Relaxed structures: Y3BiO3

In Y3BiO3, one O atom in 12 (site 3 of 3) was replaced by P, S or Se. All runs used one cell of 28 atoms, in which the atoms and the lattice relaxed.

Y3BiO3 (P-1), relaxed in r2SCAN:
{"group": "P-1", "cell": {"a": 3.904, "b": 6.836, "c": 10.538, "alpha": 91.99, "beta": 100.67, "gamma": 106.59}, "sites": [["Bi", "2i", 0.0621, 0.4433, 0.6805], ["O", "2i", 0.1289, 0.0665, 0.1914], ["O", "2i", 0.2811, 0.9701, 0.592], ["O", "2i", 0.3518, 0.6895, 0.014], ["Y", "2i", 0.2252, 0.3542, 0.0961], ["Y", "2i", 0.318, 0.196, 0.4401], ["Y", "2i", 0.4489, 0.1028, 0.795]]}

Y3BiO3 (P-1), relaxed in PBEsol:
{"group": "P-1", "cell": {"a": 3.884, "b": 6.778, "c": 10.425, "alpha": 91.95, "beta": 100.73, "gamma": 106.65}, "sites": [["Bi", "2i", 0.0606, 0.4418, 0.6789], ["O", "2i", 0.1301, 0.0675, 0.1929], ["O", "2i", 0.281, 0.9699, 0.592], ["O", "2i", 0.3514, 0.6899, 0.0127], ["Y", "2i", 0.2259, 0.3555, 0.0962], ["Y", "2i", 0.3172, 0.1955, 0.4392], ["Y", "2i", 0.4485, 0.1012, 0.7957]]}

Y3BiO3 (P-1), relaxed in r2SCAN+rVV10:
{"group": "P-1", "cell": {"a": 3.895, "b": 6.812, "c": 10.487, "alpha": 91.97, "beta": 100.7, "gamma": 106.61}, "sites": [["Bi", "2i", 0.0614, 0.4423, 0.6802], ["O", "2i", 0.1292, 0.0669, 0.1916], ["O", "2i", 0.2809, 0.9698, 0.592], ["O", "2i", 0.3518, 0.6901, 0.0134], ["Y", "2i", 0.2256, 0.3548, 0.0963], ["Y", "2i", 0.3181, 0.1965, 0.4399], ["Y", "2i", 0.4488, 0.102, 0.7956]]}

P substituting for O (site 3 of 3) in Y3BiO3 (P-1), 1 in 12, relaxed in r2SCAN:
28
Lattice="-6.6439 1.9386 0.0993 -0.0063 7.7326 0.0052 -0.8331 -1.9393 -10.6653" pbc="T T T"
P -2.409 3.876 -10.634
O -5.5 1.905 -10.43
O -5.417 5.825 -10.428
Y -3.225 1.759 -9.393
Y -3.276 5.972 -9.382
Y -6.938 5.799 -8.547
O -1.253 1.813 -8.381
O -1.253 5.911 -8.359
Y -6.649 1.942 -8.324
Bi -4.376 -0.016 -7.051
Bi -4.352 3.886 -7.147
O -0.688 3.839 -6.406
O -0.662 0.018 -6.292
Y -1.739 1.928 -6.006
Y -1.705 5.794 -6.048
Y -5.72 5.746 -4.667
Y -5.712 1.991 -4.61
O -6.731 7.715 -4.398
O -6.852 3.885 -4.244
Bi -3.175 3.885 -3.39
Bi -3.196 7.716 -3.378
Y -0.67 5.777 -2.421
Y -0.815 1.931 -2.191
O -6.215 1.978 -2.214
O -6.216 5.748 -2.153
Y -4.356 1.937 -0.988
Y -4.354 5.803 -0.931
O -2.144 1.943 -0.103

P substituting for O (site 3 of 3) in Y3BiO3 (P-1), 1 in 12, relaxed in PBEsol:
28
Lattice="-6.5835 1.9254 0.0952 -0.0057 7.6818 0.0058 -0.8309 -1.9277 -10.555" pbc="T T T"
P -2.402 3.852 -10.517
O -5.453 1.891 -10.333
O -5.377 5.786 -10.332
Y -3.21 1.744 -9.293
Y -3.259 5.937 -9.278
Y -6.885 5.761 -8.469
O -1.246 1.805 -8.296
Y -6.601 1.928 -8.252
O -1.247 5.867 -8.275
Bi -4.32 3.858 -7.067
Bi -4.343 -0.016 -6.955
O -0.678 3.814 -6.34
O -0.659 0.016 -6.231
Y -1.695 5.754 -5.982
Y -1.728 1.915 -5.946
Y -5.662 1.979 -4.565
Y -5.674 5.703 -4.608
O -6.668 7.666 -4.356
O -6.798 3.855 -4.197
Bi -3.139 3.865 -3.369
Bi -3.164 7.66 -3.364
Y -0.648 5.739 -2.387
Y -0.805 1.917 -2.154
O -6.158 1.966 -2.197
O -6.156 5.707 -2.142
Y -4.311 1.924 -0.982
Y -4.306 5.765 -0.919
O -2.12 1.929 -0.106

P substituting for O (site 3 of 3) in Y3BiO3 (P-1), 1 in 12, relaxed in r2SCAN+rVV10:
28
Lattice="-6.6141 1.9335 0.0958 -0.0062 7.7128 0.0054 -0.8344 -1.9347 -10.622" pbc="T T T"
P -2.398 3.865 -10.591
O -5.487 1.899 -10.394
O -5.398 5.81 -10.389
Y -3.218 1.755 -9.354
Y -3.266 5.956 -9.343
Y -6.908 5.784 -8.513
O -1.255 1.811 -8.345
Y -6.629 1.937 -8.298
O -1.253 5.893 -8.324
Bi -4.34 3.875 -7.12
Bi -4.366 -0.016 -7.024
O -0.69 3.829 -6.377
O -0.666 0.018 -6.266
Y -1.743 1.923 -5.976
Y -1.709 5.779 -6.018
Y -5.684 1.987 -4.598
Y -5.693 5.728 -4.648
O -6.699 7.696 -4.387
O -6.824 3.873 -4.226
Bi -3.158 3.874 -3.38
Bi -3.18 7.696 -3.37
Y -0.665 5.763 -2.413
Y -0.809 1.925 -2.17
O -6.185 1.972 -2.211
O -6.185 5.734 -2.154
Y -4.337 1.931 -0.99
Y -4.332 5.79 -0.93
O -2.123 1.938 -0.106

S substituting for O (site 3 of 3) in Y3BiO3 (P-1), 1 in 12, relaxed in r2SCAN:
28
Lattice="-6.5599 1.978 0.0782 -0.0035 7.9002 0.0009 -0.8524 -1.9758 -10.4921" pbc="T T T"
S -2.398 3.963 -10.423
O -5.411 1.952 -10.29
O -5.381 5.952 -10.286
Y -3.232 1.782 -9.252
Y -3.267 6.124 -9.23
Y -6.816 5.916 -8.374
O -1.234 1.883 -8.298
O -1.229 6.014 -8.273
Y -6.604 1.991 -8.223
Bi -4.32 3.967 -7.111
Bi -4.316 0.001 -6.952
O -0.713 3.931 -6.28
O -0.698 0.02 -6.188
Y -1.741 1.976 -5.892
Y -1.711 5.924 -5.941
Y -5.622 2.035 -4.568
Y -5.619 5.869 -4.626
O -6.619 7.883 -4.357
O -6.732 3.969 -4.21
Bi -3.147 3.974 -3.331
Bi -3.166 7.87 -3.265
Y -0.711 5.915 -2.415
O -6.197 2.007 -2.159
Y -0.842 1.969 -2.183
O -6.208 5.891 -2.076
Y -4.311 1.973 -1.021
Y -4.347 5.928 -0.967
O -2.081 1.978 -0.079

S substituting for O (site 3 of 3) in Y3BiO3 (P-1), 1 in 12, relaxed in PBEsol:
28
Lattice="-6.5006 1.9643 0.0762 -0.0026 7.8485 0.0007 -0.8469 -1.9628 -10.3863" pbc="T T T"
S -2.385 3.94 -10.308
O -5.365 1.938 -10.199
O -5.343 5.915 -10.192
Y -3.21 1.77 -9.163
Y -3.244 6.09 -9.135
Y -6.767 5.877 -8.301
O -1.221 1.874 -8.216
Y -6.555 1.977 -8.151
O -1.216 5.97 -8.191
Bi -4.292 3.94 -7.037
Bi -4.272 0.001 -6.849
O -0.702 3.905 -6.219
O -0.694 0.018 -6.127
Y -1.696 5.883 -5.879
Y -1.725 1.964 -5.837
Y -5.571 5.828 -4.57
Y -5.572 2.023 -4.521
O -6.55 7.834 -4.315
O -6.674 3.941 -4.167
Bi -3.116 3.953 -3.341
Bi -3.131 7.814 -3.233
Y -0.69 5.875 -2.38
Y -0.828 1.954 -2.151
O -6.144 1.995 -2.142
O -6.153 5.849 -2.058
Y -4.27 1.957 -1.007
Y -4.301 5.89 -0.946
O -2.059 1.964 -0.083

S substituting for O (site 3 of 3) in Y3BiO3 (P-1), 1 in 12, relaxed in r2SCAN+rVV10:
28
Lattice="-6.5325 1.9722 0.0772 -0.0025 7.8803 0.0007 -0.8501 -1.9707 -10.4513" pbc="T T T"
S -2.381 3.952 -10.38
O -5.395 1.947 -10.252
O -5.356 5.936 -10.246
Y -3.219 1.779 -9.219
Y -3.25 6.108 -9.197
O -1.232 1.881 -8.263
Y -6.785 5.902 -8.341
Y -6.581 1.986 -8.194
O -1.224 5.997 -8.24
Bi -4.301 3.958 -7.082
Bi -4.303 -0.001 -6.926
O -0.712 3.919 -6.253
O -0.699 0.019 -6.163
Y -1.741 1.97 -5.868
Y -1.71 5.909 -5.916
Y -5.595 2.03 -4.551
Y -5.592 5.854 -4.607
O -6.588 7.864 -4.342
O -6.704 3.959 -4.196
Bi -3.135 3.963 -3.318
Bi -3.154 7.851 -3.261
Y -0.712 5.899 -2.407
O -6.172 1.998 -2.154
Y -0.835 1.965 -2.17
O -6.179 5.877 -2.073
Y -4.296 1.966 -1.016
Y -4.327 5.914 -0.962
O -2.065 1.973 -0.083

Se substituting for O (site 3 of 3) in Y3BiO3 (P-1), 1 in 12, relaxed in r2SCAN:
28
Lattice="-6.5623 1.9778 0.0899 -0.0037 7.8983 0.0005 -0.8348 -1.9748 -10.6017" pbc="T T T"
Se -2.311 3.962 -10.558
O -5.409 1.952 -10.379
O -5.346 5.952 -10.366
Y -3.242 1.76 -9.309
Y -3.268 6.151 -9.294
Y -6.778 5.908 -8.408
O -1.235 1.878 -8.35
Y -6.597 1.997 -8.28
O -1.215 6.016 -8.325
Bi -4.308 3.969 -7.177
Bi -4.304 0 -6.993
O -0.698 3.923 -6.337
O -0.681 0.024 -6.249
Y -1.731 1.974 -5.955
Y -1.693 5.923 -6.022
Y -5.603 5.856 -4.666
Y -5.604 2.046 -4.613
O -6.599 7.883 -4.433
O -6.736 3.967 -4.25
Bi -3.152 3.97 -3.375
Bi -3.179 7.871 -3.277
Y -0.714 5.915 -2.528
O -6.188 2.008 -2.209
Y -0.847 1.965 -2.235
O -6.206 5.888 -2.131
Y -4.323 1.968 -1.016
Y -4.375 5.933 -0.97
O -2.107 1.984 -0.057

Se substituting for O (site 3 of 3) in Y3BiO3 (P-1), 1 in 12, relaxed in PBEsol:
28
Lattice="-6.5039 1.9631 0.0875 -0.004 7.8389 0.0003 -0.8297 -1.9597 -10.5036" pbc="T T T"
Se -2.3 3.938 -10.456
O -5.361 1.938 -10.293
O -5.311 5.909 -10.276
Y -3.22 1.747 -9.225
Y -3.246 6.112 -9.202
O -1.221 1.869 -8.273
Y -6.728 5.864 -8.339
O -1.203 5.964 -8.25
Y -6.55 1.982 -8.213
Bi -4.28 3.937 -7.108
Bi -4.261 0.001 -6.893
O -0.689 3.894 -6.28
O -0.678 0.023 -6.196
Y -1.68 5.877 -5.964
Y -1.717 1.96 -5.903
Y -5.556 2.034 -4.572
Y -5.558 5.809 -4.616
O -6.529 7.827 -4.398
O -6.681 3.935 -4.207
Bi -3.12 3.945 -3.399
Bi -3.149 7.807 -3.24
Y -0.692 5.869 -2.5
Y -0.835 1.948 -2.203
O -6.134 1.997 -2.196
O -6.153 5.84 -2.114
Y -4.285 1.95 -0.999
Y -4.334 5.89 -0.945
O -2.086 1.968 -0.063

Se substituting for O (site 3 of 3) in Y3BiO3 (P-1), 1 in 12, relaxed in r2SCAN+rVV10:
28
Lattice="-6.5357 1.9725 0.0892 -0.0037 7.8773 0.0005 -0.832 -1.9696 -10.5591" pbc="T T T"
Se -2.293 3.952 -10.514
O -5.391 1.948 -10.338
O -5.322 5.935 -10.322
Y -3.227 1.757 -9.275
Y -3.249 6.134 -9.259
Y -6.746 5.893 -8.372
O -1.229 1.876 -8.312
O -1.208 5.997 -8.291
Y -6.573 1.992 -8.249
Bi -4.289 3.958 -7.148
Bi -4.291 -0.001 -6.965
O -0.698 3.913 -6.309
O -0.682 0.024 -6.225
Y -1.694 5.908 -5.996
Y -1.731 1.968 -5.927
Y -5.58 2.041 -4.594
Y -5.579 5.84 -4.644
O -6.569 7.862 -4.418
O -6.709 3.956 -4.23
Bi -3.141 3.957 -3.359
Bi -3.168 7.852 -3.274
Y -0.718 5.898 -2.522
O -6.165 2.001 -2.203
Y -0.842 1.961 -2.217
O -6.179 5.873 -2.129
Y -4.31 1.96 -1.011
Y -4.358 5.919 -0.965
O -2.089 1.979 -0.065
